Relaxed structures from a DFT study of a C vacancy near the interface of SiO2 on 4H-SiC(11-20)

They can include metastable forms and reference structures, such as a clean host or a free molecule. Learned potentials proposed many of the starting structures, and made any amorphous part.

A periodic cell (C79H4O57Si106, charge -4), relaxed in r2SCAN:
246
Lattice="10.6618 0 0 0 10.0772 0 0.455 0.5969 26.1351" pbc="T T T"
C 8.12 2.091 0.516
Si 2.817 0.127 0.648
C 2.846 2.053 0.594
C 6.386 9.525 0.589
Si 8.109 0.176 0.717
Si 4.587 5.166 0.741
C 4.542 7.039 0.654
C 10.056 7.199 0.747
Si 6.313 7.649 0.701
C 1.093 9.489 0.744
Si 1.049 2.61 0.8
Si 6.34 2.692 0.791
C 0.947 4.505 0.784
C 6.351 4.567 0.831
Si 9.934 5.329 0.81
Si 1.184 7.644 0.914
Si 0.151 0.141 2.231
Si 5.457 0.058 2.154
Si 3.723 2.635 2.208
Si 9.044 2.701 2.152
C 3.697 4.522 2.247
C 7.283 7.084 2.214
C 3.671 9.591 2.2
C 9.02 9.638 2.228
C 0.143 2.022 2.27
C 5.484 1.993 2.267
C 9.045 4.589 2.278
Si 1.926 5.144 2.307
Si 7.266 5.209 2.324
Si 3.771 7.713 2.267
Si 9.045 7.75 2.255
C 1.996 7.011 2.388
Si 2.811 0.138 3.748
C 8.157 2.066 3.727
Si 6.374 7.741 3.741
Si 8.133 0.17 3.794
C 2.816 2.032 3.753
Si 1.034 2.65 3.81
Si 6.368 2.655 3.791
C 1.03 4.534 3.826
C 6.365 4.552 3.819
Si 4.589 5.184 3.797
Si 9.923 5.191 3.822
C 4.616 7.072 3.792
C 9.92 7.091 3.796
C 1.033 9.58 3.779
C 6.371 9.62 3.762
Si 1.047 7.696 3.86
Si 5.491 0.156 5.31
C 0.146 2.022 5.333
C 5.48 2.048 5.326
Si 3.701 2.662 5.309
Si 9.035 2.669 5.306
C 3.702 4.549 5.326
C 9.031 4.559 5.342
Si 7.255 5.201 5.344
C 7.261 7.096 5.309
Si 3.709 7.706 5.322
Si 9.04 7.714 5.344
C 3.704 9.596 5.306
C 9.032 9.599 5.322
Si 0.151 10.198 5.342
Si 1.927 5.184 5.356
C 1.931 7.075 5.383
C 2.807 2.039 6.841
C 8.137 2.042 6.846
C 4.606 7.091 6.842
Si 1.026 2.654 6.879
Si 6.363 2.674 6.864
C 1.033 4.543 6.872
C 6.365 4.565 6.872
Si 4.588 5.199 6.862
Si 9.927 5.192 6.88
C 9.936 7.083 6.883
Si 6.382 7.716 6.858
C 1.042 9.581 6.888
C 6.363 9.6 6.86
Si 2.814 10.218 6.862
Si 8.144 10.22 6.862
Si 1.059 7.692 6.958
C 10.788 2.007 8.402
C 5.466 2.052 8.399
Si 3.687 2.679 8.38
Si 9.029 2.668 8.391
C 3.699 4.558 8.39
C 9.024 4.556 8.398
Si 1.916 5.198 8.414
Si 7.261 5.209 8.4
C 7.297 7.098 8.389
Si 3.693 7.702 8.383
C 3.69 9.6 8.399
C 9.033 9.594 8.414
Si 5.462 10.228 8.394
C 1.95 7.061 8.484
Si 9.094 7.703 8.455
Si 0.165 10.181 8.457
C 2.787 2.063 9.897
C 8.118 2.065 9.932
Si 0.999 2.655 9.932
Si 6.347 2.698 9.935
C 0.987 4.487 9.888
C 6.36 4.581 9.933
Si 4.583 5.224 9.916
Si 9.919 5.213 9.93
C 4.654 7.104 9.862
Si 6.383 7.736 9.899
C 6.353 9.629 9.938
Si 2.779 10.247 9.931
Si 8.131 10.244 9.933
C 9.968 7.077 10.004
C 1.04 9.607 10.015
Si 1.343 7.56 10.477
Si 3.622 7.795 11.276
Si 3.648 2.711 11.414
C 3.665 4.582 11.435
Si 1.852 5.259 11.362
C 5.442 2.104 11.482
C 10.744 2.102 11.518
Si 8.988 2.711 11.466
C 9.007 4.587 11.469
Si 7.24 5.231 11.457
C 7.254 7.124 11.45
Si 9.037 7.735 11.463
C 8.995 9.634 11.481
C 3.702 9.688 11.468
Si 5.44 10.293 11.459
Si 10.776 10.282 11.485
C 4.565 7.076 12.829
C 2.702 2.079 12.902
Si 0.941 7.849 12.868
Si 6.318 7.77 12.916
C 8.056 2.075 13.013
Si 6.302 2.727 13.03
Si 0.982 2.771 13.045
C 6.333 4.612 13.021
C 1.033 4.659 13.022
Si 4.54 5.205 12.957
Si 9.911 5.277 12.967
C 6.287 9.66 13
Si 8.063 10.249 12.995
Si 2.728 10.275 12.97
C 9.848 7.147 13.063
C 0.944 9.722 13.073
Si 3.783 7.72 14.314
Si 3.521 2.64 14.412
C 2.002 7.26 14.432
Si 8.935 2.777 14.45
C 8.982 4.655 14.492
Si 7.229 5.347 14.49
Si 1.925 5.385 14.529
C 7.177 7.205 14.505
Si 8.942 7.75 14.545
C 3.679 9.562 14.453
C 8.941 9.606 14.508
Si 10.653 10.277 14.546
C 5.309 2.078 14.554
C 10.679 2.094 14.612
C 3.67 4.547 14.569
Si 5.402 10.257 14.557
H 8.432 9.992 15.397
H 2.837 2.135 15.621
O 4.662 7.297 15.694
O 0.91 5.141 15.797
O 3.002 9.511 15.777
O 5.424 2.741 15.877
O 6.376 5.055 15.869
Si 9.963 5.376 15.903
O 9.605 6.976 15.901
Si 6.194 7.853 15.939
Si 1.727 8.437 15.88
O 0.509 9.51 15.912
O 6.113 9.504 15.855
O 8.412 2.399 15.995
O 0.307 2.506 16.03
Si 4.927 4.33 15.952
Si 9.648 2.881 16.949
O 9.577 4.498 17.239
O 1.66 7.614 17.285
O 4.306 4.634 17.419
O 6.826 7.523 17.424
O 9.633 2.142 18.362
Si 1.725 7.782 18.873
Si 7.107 8.152 18.89
Si 4.537 4.258 18.954
O 8.575 8.864 18.962
O 3.307 8.01 19.188
O 5.829 9.125 19.17
O 4.027 2.768 19.251
O 6.107 4.316 19.324
O 0.616 8.899 19.304
O 3.599 10.406 19.627
O 1.396 6.46 19.769
Si 4.366 9.029 19.85
Si 9.283 2.118 19.926
O 3.719 5.255 19.91
Si 9.825 9.19 19.968
O 7.126 7.102 20.115
Si 3.287 1.753 20.237
O 1.705 2.058 20.247
O 7.731 2.449 20.2
O 9.678 0.649 20.422
Si 6.846 3.72 20.64
O 10.131 3.189 20.783
Si 2.436 5.707 20.77
Si 0.967 2.998 21.339
O 7.721 4.901 21.289
O 1.677 4.444 21.414
O 9.76 8.382 21.358
O 4.556 8.656 21.409
Si 7.14 6.38 21.564
O 5.747 3.331 21.733
O 3.736 1.784 21.782
O 2.985 6.633 21.981
O 5.622 6.366 22.135
Si 4.376 7.375 22.388
Si 5.02 2.227 22.653
O 8.081 7.047 22.684
O 1.03 2.298 22.798
Si 9.009 8.365 22.796
O 5.998 0.982 22.859
O 8.063 9.638 23.031
Si 7.257 0.705 23.863
O 8.154 2.064 23.87
O 4.374 7.873 23.904
O 4.551 2.86 24.038
O 10.125 8.252 23.958
O 10.088 3.79 24.063
Si 0.893 3.128 24.195
O 2.273 3.993 24.33
O 7.625 4.569 24.43
Si 8.679 3.315 24.77
Si 3.675 3.63 25.157
O 6.518 10.5 25.273
Si 3.959 8.32 25.41
Si 10.301 8.947 25.422
O 4.353 5.064 25.528
Si 7.77 5.788 25.539
O 7.435 7.397 25.471
O 0.97 9.913 25.498
O 3.872 9.958 25.475
O 9.145 10.084 25.513
O 0.793 2.433 25.645
H 6.036 2.884 25.741
O 9.386 5.63 25.702
O 2.467 7.707 25.711
H 1.934 5.503 26.055

A periodic cell (C79H4O57Si106, charge -3, net moment 1 μB), relaxed in r2SCAN:
246
Lattice="10.6618 0 0 0 10.0772 0 0.455 0.5969 26.1351" pbc="T T T"
C 8.099 2.116 0.517
Si 2.796 0.156 0.635
C 2.821 2.081 0.587
C 4.536 7.069 0.649
C 6.397 9.534 0.596
Si 8.107 0.208 0.716
Si 4.566 5.191 0.73
C 10.043 7.225 0.738
Si 6.316 7.647 0.682
C 1.077 9.516 0.741
Si 1.021 2.638 0.784
Si 6.32 2.721 0.783
C 0.927 4.532 0.778
C 6.331 4.594 0.822
Si 9.915 5.356 0.797
Si 1.171 7.671 0.895
Si 9.02 2.731 2.147
Si 5.438 0.11 2.157
Si 0.13 0.172 2.224
Si 3.696 2.666 2.199
C 3.678 4.552 2.242
C 7.266 7.109 2.213
Si 9.035 7.774 2.242
C 3.657 9.62 2.192
C 9.006 9.663 2.225
C 5.458 2.027 2.26
C 0.118 2.055 2.262
C 9.024 4.62 2.27
Si 1.907 5.171 2.299
Si 7.244 5.231 2.318
Si 3.743 7.731 2.257
C 1.982 7.038 2.369
Si 2.79 0.169 3.744
C 2.79 2.063 3.745
C 8.131 2.094 3.718
Si 6.361 7.752 3.748
C 6.354 9.634 3.736
Si 8.117 0.2 3.775
Si 1.01 2.683 3.804
Si 6.344 2.683 3.789
C 1.012 4.566 3.821
C 6.344 4.576 3.815
Si 4.57 5.207 3.795
Si 9.904 5.218 3.816
C 4.601 7.098 3.781
C 9.906 7.118 3.78
Si 1.031 7.724 3.833
C 1.016 9.61 3.761
Si 0.129 0.162 5.317
Si 5.465 0.175 5.295
C 0.123 2.06 5.324
C 5.457 2.069 5.318
Si 3.678 2.688 5.306
Si 9.012 2.698 5.301
C 3.682 4.576 5.323
C 9.013 4.585 5.335
Si 7.235 5.22 5.345
C 1.915 7.106 5.346
C 7.244 7.115 5.302
Si 3.692 7.73 5.316
Si 9.018 7.74 5.325
C 3.683 9.621 5.291
C 9.01 9.629 5.301
Si 1.908 5.213 5.354
Si 2.793 0.17 6.849
Si 8.119 0.173 6.847
C 2.787 2.067 6.837
C 8.119 2.07 6.837
C 4.582 7.11 6.838
C 6.343 9.619 6.837
Si 1.01 2.696 6.873
Si 6.342 2.693 6.864
C 1.018 4.582 6.878
C 6.347 4.582 6.87
Si 4.57 5.217 6.87
Si 9.907 5.218 6.877
C 9.908 7.111 6.853
Si 1.023 7.733 6.89
Si 6.356 7.732 6.853
C 1.016 9.623 6.85
C 5.451 2.064 8.395
C 10.776 2.08 8.398
Si 3.672 2.697 8.386
Si 9.009 2.699 8.391
C 3.681 4.579 8.397
C 9.014 4.586 8.4
Si 1.904 5.226 8.435
Si 7.241 5.219 8.409
C 1.914 7.107 8.394
C 7.253 7.111 8.384
Si 3.683 7.721 8.391
Si 9.046 7.73 8.413
C 3.676 9.617 8.38
C 9.01 9.621 8.379
Si 5.449 10.242 8.388
Si 10.786 10.262 8.397
C 2.78 2.073 9.902
C 8.112 2.06 9.922
Si 6.336 2.688 9.945
C 6.348 4.575 9.938
Si 4.562 5.216 9.949
Si 9.929 5.228 9.937
C 4.579 7.096 9.9
C 9.957 7.109 9.931
Si 6.34 7.722 9.924
C 6.341 9.615 9.92
C 1 9.675 9.912
Si 8.119 10.238 9.921
Si 2.777 10.258 9.923
Si 1.008 2.706 9.963
C 1.022 4.581 9.964
Si 1.178 7.768 10.073
Si 3.652 2.683 11.441
C 7.276 7.098 11.437
Si 3.466 7.723 11.365
C 3.677 9.639 11.445
C 5.441 2.063 11.482
C 10.76 2.072 11.516
Si 8.998 2.683 11.462
C 3.683 4.546 11.475
C 9.024 4.565 11.46
Si 7.251 5.204 11.467
Si 9.067 7.713 11.456
C 9.004 9.608 11.452
Si 5.424 10.245 11.453
Si 10.786 10.247 11.469
Si 1.896 5.296 11.559
Si 1.176 7.632 12.793
C 2.721 2.015 12.92
C 4.611 7.026 12.862
Si 6.343 7.72 12.925
C 8.07 2.027 12.996
Si 6.319 2.678 13.033
C 6.366 4.561 13.026
Si 4.578 5.165 12.99
Si 9.947 5.206 12.977
C 9.956 7.076 12.995
C 0.995 9.585 12.993
C 6.293 9.614 12.984
Si 2.748 10.207 12.97
Si 8.074 10.201 12.976
Si 1 2.69 13.076
C 1.047 4.547 13.108
Si 3.549 2.577 14.429
Si 8.962 2.697 14.441
Si 3.833 7.646 14.362
C 9.019 4.579 14.493
Si 7.273 5.285 14.495
C 7.25 7.142 14.488
C 2.065 7.162 14.523
Si 9.026 7.67 14.496
C 3.704 9.493 14.468
C 8.974 9.522 14.453
Si 10.692 10.157 14.483
C 5.339 2.021 14.563
C 10.695 1.977 14.596
C 3.708 4.477 14.592
Si 1.962 5.301 14.606
Si 5.426 10.199 14.563
H 8.492 9.898 15.361
H 2.867 2.066 15.636
O 4.746 7.248 15.725
O 3.026 9.454 15.794
O 6.182 9.454 15.836
O 5.464 2.678 15.884
O 0.951 5.04 15.874
O 6.419 4.996 15.871
Si 10.003 5.29 15.913
O 9.672 6.897 15.861
Si 6.279 7.804 15.938
Si 1.76 8.362 15.906
O 0.529 9.418 15.863
O 8.424 2.314 15.975
O 0.317 2.391 16.013
Si 4.97 4.27 15.964
Si 9.661 2.785 16.934
O 9.582 4.402 17.233
O 1.645 7.595 17.337
O 4.346 4.594 17.423
O 6.913 7.484 17.425
O 9.644 2.053 18.353
Si 1.72 7.786 18.917
Si 7.145 8.122 18.894
Si 4.551 4.267 18.971
O 8.593 8.87 18.979
O 3.3 8.017 19.219
O 5.847 9.07 19.152
O 4.025 2.791 19.298
O 6.116 4.326 19.359
O 0.626 8.916 19.351
O 3.672 10.416 19.628
O 1.387 6.471 19.824
Si 4.392 9.015 19.849
Si 9.297 2.104 19.917
O 3.731 5.293 19.893
Si 9.829 9.201 19.996
O 7.171 7.085 20.135
O 7.747 2.446 20.188
Si 3.299 1.74 20.25
O 1.71 2.01 20.253
O 9.677 0.653 20.475
O 10.155 3.198 20.74
Si 6.861 3.704 20.654
Si 2.453 5.705 20.781
Si 0.979 2.984 21.317
O 7.733 4.876 21.327
O 1.722 4.413 21.404
O 9.736 8.386 21.381
O 4.587 8.646 21.411
Si 7.159 6.36 21.58
O 3.721 1.773 21.806
O 5.775 3.281 21.75
O 3.007 6.615 22.007
O 5.641 6.356 22.155
Si 4.396 7.37 22.389
Si 5.002 2.216 22.671
O 8.09 7.022 22.719
O 1.007 2.304 22.793
Si 8.99 8.359 22.813
O 5.94 0.95 22.941
O 8.016 9.608 23.089
Si 7.222 0.687 23.904
O 8.106 2.053 23.9
O 4.39 7.892 23.905
O 4.533 2.891 24.042
O 10.121 8.272 23.966
O 10.051 3.79 24.052
Si 0.864 3.14 24.177
O 2.238 4.016 24.329
O 7.598 4.575 24.433
Si 8.651 3.319 24.762
Si 3.643 3.659 25.142
O 6.49 10.501 25.339
Si 3.953 8.346 25.393
Si 10.291 8.975 25.415
O 4.324 5.091 25.528
Si 7.757 5.801 25.524
O 7.431 7.417 25.466
O 0.956 9.948 25.504
O 3.866 9.986 25.477
O 9.136 10.113 25.515
O 0.764 2.456 25.638
H 6.015 2.897 25.74
O 9.371 5.651 25.689
O 2.459 7.741 25.695
H 1.912 5.53 26.048

A periodic cell (C79H4O57Si106, charge -1, net moment 1 μB), relaxed in r2SCAN:
246
Lattice="10.6618 0 0 0 10.0772 0 0.455 0.5969 26.1351" pbc="T T T"
C 8.116 2.107 0.525
Si 2.815 0.146 0.627
C 2.836 2.07 0.588
C 6.431 9.512 0.616
Si 8.133 0.202 0.718
Si 4.583 5.18 0.725
C 4.562 7.07 0.657
C 10.059 7.213 0.745
Si 6.355 7.616 0.667
Si 1.032 2.627 0.778
Si 6.342 2.717 0.774
C 0.946 4.524 0.786
C 6.35 4.589 0.819
Si 9.933 5.344 0.795
C 1.095 9.505 0.761
Si 1.183 7.661 0.906
Si 9.034 2.722 2.148
Si 5.46 0.142 2.169
Si 0.139 0.162 2.237
Si 3.709 2.661 2.193
C 3.698 4.546 2.242
C 7.282 7.101 2.224
Si 9.06 7.763 2.246
C 3.686 9.609 2.198
C 9.026 9.651 2.233
C 0.133 2.047 2.268
C 5.474 2.031 2.26
C 9.04 4.614 2.275
Si 1.924 5.156 2.302
Si 7.262 5.216 2.317
Si 3.731 7.705 2.258
C 1.993 7.027 2.389
C 2.806 2.052 3.742
C 8.147 2.081 3.725
C 6.37 9.609 3.728
Si 2.814 0.159 3.759
Si 8.142 0.187 3.771
Si 1.025 2.673 3.807
Si 6.364 2.675 3.791
C 1.032 4.556 3.827
C 6.363 4.566 3.817
Si 4.591 5.193 3.791
Si 9.925 5.206 3.82
C 4.625 7.093 3.778
C 9.93 7.108 3.795
Si 6.394 7.725 3.776
C 1.04 9.601 3.776
Si 1.051 7.712 3.857
Si 0.148 0.157 5.332
Si 5.477 0.159 5.296
C 0.142 2.051 5.332
C 5.476 2.053 5.317
Si 3.696 2.676 5.301
Si 9.031 2.686 5.305
C 3.702 4.566 5.32
C 9.034 4.574 5.34
Si 7.258 5.202 5.347
C 7.271 7.098 5.316
Si 3.714 7.716 5.324
Si 9.044 7.726 5.34
C 3.701 9.606 5.297
C 9.027 9.617 5.309
Si 1.927 5.199 5.359
C 1.936 7.095 5.389
C 2.806 2.054 6.833
C 8.137 2.059 6.842
C 4.6 7.095 6.845
C 6.364 9.608 6.836
Si 2.808 0.158 6.851
Si 8.142 0.163 6.858
Si 1.029 2.682 6.878
Si 6.361 2.681 6.864
C 1.041 4.572 6.882
C 6.368 4.57 6.87
Si 4.591 5.201 6.864
Si 9.93 5.205 6.88
C 9.938 7.1 6.874
Si 6.379 7.719 6.859
C 1.033 9.606 6.871
Si 1.05 7.718 6.955
C 5.467 2.055 8.392
C 10.795 2.053 8.404
Si 3.688 2.681 8.38
Si 9.028 2.686 8.395
C 3.701 4.564 8.389
C 9.039 4.572 8.401
Si 1.927 5.218 8.433
Si 7.269 5.204 8.404
C 7.289 7.098 8.383
Si 3.696 7.711 8.393
Si 9.072 7.721 8.426
C 3.691 9.604 8.382
C 9.027 9.61 8.394
Si 5.463 10.238 8.384
Si 10.806 10.233 8.422
C 1.929 7.101 8.518
C 2.793 2.054 9.897
C 8.125 2.062 9.925
Si 6.352 2.678 9.94
C 1.034 4.555 9.931
C 6.378 4.564 9.93
Si 4.608 5.19 9.919
Si 9.937 5.216 9.94
C 4.646 7.075 9.859
Si 6.382 7.722 9.906
C 6.349 9.611 9.917
Si 2.784 10.24 9.924
Si 8.124 10.246 9.927
Si 1.018 2.688 9.952
C 9.951 7.098 9.973
C 1.014 9.646 9.968
Si 1.11 7.739 10.297
Si 3.646 7.654 11.325
Si 3.677 2.667 11.426
C 3.736 4.52 11.446
Si 1.987 5.235 11.434
C 7.26 7.107 11.44
C 3.663 9.593 11.45
C 5.453 2.049 11.477
C 10.758 2.11 11.508
Si 8.996 2.707 11.466
C 9.028 4.586 11.46
Si 7.255 5.212 11.464
Si 9.024 7.736 11.468
C 8.995 9.63 11.464
Si 5.429 10.235 11.454
Si 10.767 10.3 11.483
C 4.613 7.026 12.849
Si 0.922 7.845 12.818
C 2.722 2.046 12.9
Si 6.348 7.741 12.934
C 8.076 2.059 13.004
Si 6.321 2.692 13.034
Si 1.007 2.752 13.049
C 1.071 4.648 13.021
C 6.373 4.575 13.021
Si 4.59 5.155 12.986
Si 9.938 5.259 12.967
C 9.859 7.131 13.036
C 6.29 9.63 12.988
C 0.946 9.707 13.041
Si 2.733 10.243 12.969
Si 8.066 10.238 12.991
Si 3.808 7.691 14.32
Si 3.543 2.607 14.424
Si 8.96 2.76 14.449
C 2.015 7.242 14.376
C 3.694 9.532 14.442
C 9.021 4.637 14.483
Si 7.265 5.316 14.498
Si 1.958 5.367 14.535
C 7.207 7.175 14.506
Si 8.966 7.731 14.548
C 8.951 9.588 14.489
Si 10.661 10.261 14.535
C 5.332 2.048 14.557
C 10.704 2.077 14.601
C 3.698 4.514 14.575
Si 5.416 10.227 14.565
H 8.443 9.971 15.382
H 2.851 2.091 15.621
O 4.682 7.265 15.688
O 0.948 5.127 15.799
O 3.018 9.474 15.758
O 6.135 9.469 15.842
O 5.447 2.705 15.871
O 6.407 5.019 15.864
Si 10 5.357 15.908
O 9.648 6.959 15.881
Si 1.735 8.41 15.869
O 0.524 9.487 15.882
O 8.438 2.379 15.982
O 0.33 2.491 16.006
Si 4.957 4.297 15.972
Si 6.216 7.818 15.954
Si 9.674 2.857 16.946
O 9.602 4.475 17.229
O 1.665 7.586 17.263
O 4.336 4.608 17.427
O 6.849 7.482 17.426
O 9.672 2.115 18.35
Si 1.728 7.755 18.863
Si 7.119 8.119 18.899
Si 4.553 4.246 18.974
O 8.58 8.84 18.957
O 3.307 7.995 19.166
O 5.835 9.086 19.152
O 4.039 2.76 19.269
O 0.612 8.863 19.294
O 6.119 4.304 19.351
O 3.62 10.391 19.619
O 1.405 6.435 19.763
Si 4.371 9.006 19.832
Si 9.306 2.099 19.914
O 3.738 5.256 19.915
Si 9.828 9.173 19.962
O 7.145 7.081 20.136
Si 3.294 1.731 20.235
O 1.712 2.032 20.243
O 7.754 2.429 20.176
O 9.694 0.632 20.416
Si 6.869 3.687 20.647
O 10.143 3.175 20.777
Si 2.446 5.692 20.77
Si 0.98 2.983 21.323
O 7.728 4.868 21.322
O 1.698 4.424 21.419
O 9.734 8.39 21.37
O 4.567 8.634 21.394
Si 7.153 6.351 21.579
O 3.729 1.76 21.79
O 5.801 3.246 21.756
O 2.992 6.615 21.992
O 5.638 6.35 22.166
Si 4.386 7.36 22.373
Si 5.003 2.195 22.665
O 8.098 7.009 22.715
O 1.035 2.291 22.797
Si 8.997 8.348 22.803
O 5.914 0.916 22.983
O 8.012 9.585 23.118
Si 7.206 0.657 23.922
O 8.088 2.023 23.931
O 4.385 7.884 23.899
O 4.534 2.881 24.037
O 10.136 8.269 23.961
O 10.056 3.762 24.052
Si 0.874 3.124 24.173
O 2.237 4.017 24.347
O 7.609 4.557 24.437
Si 8.658 3.296 24.755
Si 3.651 3.654 25.131
Si 3.968 8.338 25.383
Si 10.313 8.964 25.408
O 6.489 10.457 25.378
O 4.336 5.082 25.533
Si 7.782 5.785 25.514
O 7.463 7.409 25.467
O 0.979 9.942 25.532
O 3.88 9.978 25.483
O 9.161 10.103 25.527
O 0.774 2.443 25.642
H 6.03 2.877 25.742
O 9.393 5.64 25.688
O 2.482 7.73 25.72
H 1.928 5.518 26.052

A periodic cell (C79H4O57Si106), relaxed in r2SCAN:
246
Lattice="10.6618 0 0 0 10.0772 0 0.455 0.5969 26.1351" pbc="T T T"
C 8.091 2.105 0.519
Si 2.795 0.148 0.623
C 2.813 2.07 0.582
C 6.407 9.511 0.615
Si 8.107 0.203 0.713
Si 4.56 5.181 0.718
C 4.541 7.07 0.663
C 10.041 7.212 0.739
Si 6.332 7.615 0.661
Si 1.007 2.622 0.761
Si 6.318 2.715 0.765
C 0.92 4.52 0.768
C 6.324 4.587 0.809
Si 9.909 5.343 0.777
C 1.078 9.504 0.759
Si 1.167 7.659 0.883
Si 9.008 2.718 2.131
Si 5.437 0.14 2.163
Si 0.115 0.159 2.225
Si 3.685 2.658 2.183
C 3.672 4.542 2.236
C 7.257 7.098 2.22
Si 9.034 7.76 2.231
C 3.663 9.606 2.198
C 9.002 9.647 2.228
C 0.107 2.043 2.254
C 5.45 2.028 2.254
C 9.013 4.609 2.259
Si 1.898 5.149 2.277
Si 7.236 5.213 2.302
Si 3.707 7.702 2.253
C 1.971 7.019 2.366
C 2.782 2.046 3.738
C 8.121 2.075 3.715
C 6.345 9.604 3.727
Si 2.79 0.154 3.752
Si 8.116 0.182 3.759
Si 0.999 2.664 3.788
Si 6.339 2.67 3.78
C 1.002 4.545 3.803
C 6.335 4.561 3.807
Si 4.564 5.187 3.779
Si 9.896 5.198 3.796
C 4.597 7.088 3.781
C 9.901 7.101 3.779
Si 1.022 7.704 3.817
Si 6.365 7.721 3.766
C 1.016 9.594 3.765
Si 0.122 0.146 5.312
Si 5.454 0.155 5.289
C 0.115 2.035 5.318
C 5.452 2.048 5.314
Si 3.673 2.67 5.292
Si 9.004 2.676 5.286
C 3.673 4.56 5.313
C 9.002 4.563 5.318
Si 1.897 5.181 5.321
Si 7.227 5.196 5.33
C 1.905 7.077 5.339
C 7.235 7.093 5.313
Si 3.683 7.709 5.318
Si 9.007 7.717 5.312
C 3.677 9.599 5.298
C 9.002 9.608 5.301
Si 8.121 0.157 6.843
C 2.787 2.047 6.836
C 8.114 2.049 6.832
C 1 4.54 6.841
Si 9.891 5.188 6.847
C 9.889 7.086 6.849
Si 6.337 7.72 6.849
C 6.341 9.608 6.839
Si 2.792 10.229 6.847
Si 1.004 2.649 6.858
Si 6.338 2.677 6.853
C 6.336 4.566 6.859
Si 4.563 5.196 6.852
C 4.566 7.092 6.861
Si 1.009 7.701 6.859
C 1.016 9.585 6.855
C 10.779 2 8.403
C 5.454 2.063 8.399
Si 3.675 2.677 8.38
Si 9.005 2.663 8.378
C 3.682 4.566 8.39
C 8.991 4.553 8.367
Si 1.9 5.164 8.357
Si 7.22 5.205 8.389
C 1.911 7.057 8.365
C 7.205 7.101 8.398
Si 3.67 7.721 8.403
Si 8.993 7.713 8.383
C 3.678 9.608 8.392
C 9.005 9.597 8.39
Si 5.456 10.245 8.388
Si 10.797 10.176 8.415
C 2.782 2.055 9.913
C 8.116 2.073 9.928
Si 1.002 2.652 9.929
Si 6.34 2.712 9.94
C 0.978 4.504 9.856
C 6.343 4.604 9.934
Si 4.558 5.242 9.933
Si 9.881 5.177 9.886
C 9.888 7.069 9.896
Si 1.036 7.528 9.945
C 6.344 9.636 9.936
Si 2.801 10.232 9.946
Si 8.128 10.253 9.927
C 4.497 7.136 9.99
Si 6.326 7.748 9.954
C 1.049 9.515 9.992
Si 1.843 5.279 11.308
Si 3.657 2.734 11.437
C 3.657 4.642 11.45
C 9.037 4.596 11.449
Si 9.085 7.757 11.446
C 5.447 2.124 11.491
C 10.787 2.089 11.512
Si 9.013 2.707 11.461
Si 7.26 5.236 11.461
C 7.297 7.134 11.455
C 9.029 9.642 11.46
C 3.708 9.688 11.498
Si 5.464 10.304 11.474
Si 10.813 10.256 11.499
Si 3.626 7.82 11.627
C 2.759 2.112 12.936
Si 9.987 5.293 12.938
C 10.097 7.174 12.944
C 8.1 2.087 12.997
Si 6.346 2.739 13.043
Si 1.045 2.795 13.043
C 6.383 4.619 13.017
C 1.111 4.72 12.988
Si 4.596 5.215 13.005
C 4.693 7.087 12.975
Si 6.422 7.789 12.969
Si 1.311 7.86 13.035
C 6.335 9.681 13.004
Si 2.805 10.321 13.029
Si 8.116 10.267 12.997
C 1.05 9.707 13.053
Si 8.994 2.793 14.432
Si 3.592 2.658 14.46
C 9.063 4.675 14.453
Si 7.316 5.36 14.484
C 7.346 7.22 14.492
Si 3.922 7.734 14.487
Si 9.124 7.756 14.491
C 3.761 9.581 14.526
C 9.045 9.609 14.467
Si 10.74 10.293 14.537
C 5.38 2.096 14.578
C 10.744 2.116 14.589
C 3.746 4.556 14.594
Si 2.024 5.389 14.581
C 2.14 7.262 14.622
Si 5.493 10.28 14.607
H 8.542 9.95 15.379
H 2.894 2.138 15.65
O 0.985 5.063 15.785
O 9.785 6.979 15.824
O 4.852 7.331 15.799
O 6.278 9.53 15.848
O 5.496 2.761 15.888
O 6.465 5.074 15.851
Si 10.049 5.36 15.892
O 3.107 9.534 15.859
O 0.605 9.553 15.897
O 8.461 2.411 15.954
O 0.349 2.487 16.005
Si 5.017 4.354 15.993
Si 6.396 7.882 15.985
Si 1.813 8.476 16.012
Si 9.689 2.866 16.943
O 9.622 4.49 17.206
O 4.389 4.678 17.433
O 7.044 7.536 17.433
O 1.66 7.666 17.39
O 9.67 2.12 18.341
Si 7.218 8.152 18.933
Si 4.569 4.302 18.986
Si 1.754 7.822 18.989
O 8.647 8.926 19.003
O 3.337 8.046 19.246
O 5.889 9.059 19.154
O 3.998 2.834 19.255
O 6.134 4.321 19.365
O 0.675 8.958 19.411
O 3.75 10.451 19.614
Si 9.332 2.15 19.918
O 3.77 5.336 19.909
O 1.417 6.49 19.856
Si 4.44 9.04 19.867
Si 9.871 9.253 20.034
O 7.251 7.095 20.149
Si 3.314 1.765 20.224
O 1.721 2.009 20.232
O 7.776 2.453 20.177
O 9.735 0.71 20.482
O 10.19 3.253 20.723
Si 6.885 3.7 20.66
Si 2.488 5.717 20.808
Si 1.009 2.994 21.301
O 7.759 4.867 21.331
O 1.78 4.407 21.415
O 9.739 8.435 21.41
O 4.626 8.673 21.43
Si 7.203 6.355 21.587
O 3.723 1.811 21.785
O 5.819 3.258 21.767
O 3.041 6.631 22.032
O 5.681 6.372 22.151
Si 4.436 7.382 22.389
Si 5.001 2.215 22.666
O 8.138 6.99 22.741
O 1.012 2.3 22.775
Si 8.993 8.354 22.831
O 5.892 0.922 22.983
O 7.976 9.563 23.142
Si 7.18 0.655 23.924
O 8.072 2.014 23.926
O 4.434 7.889 23.919
O 4.529 2.896 24.04
O 10.033 3.762 24.046
O 10.137 8.273 23.976
Si 0.852 3.122 24.157
O 2.216 4.012 24.34
O 7.582 4.55 24.431
Si 8.636 3.293 24.743
Si 3.629 3.659 25.123
Si 3.961 8.342 25.384
Si 10.297 8.972 25.414
O 6.465 10.466 25.383
O 4.306 5.089 25.531
Si 7.756 5.784 25.5
O 7.436 7.409 25.463
O 0.964 9.945 25.532
O 3.866 9.981 25.484
O 9.143 10.105 25.529
O 0.752 2.436 25.627
H 6.002 2.872 25.737
O 9.366 5.643 25.674
O 2.47 7.734 25.698
H 1.898 5.514 26.031
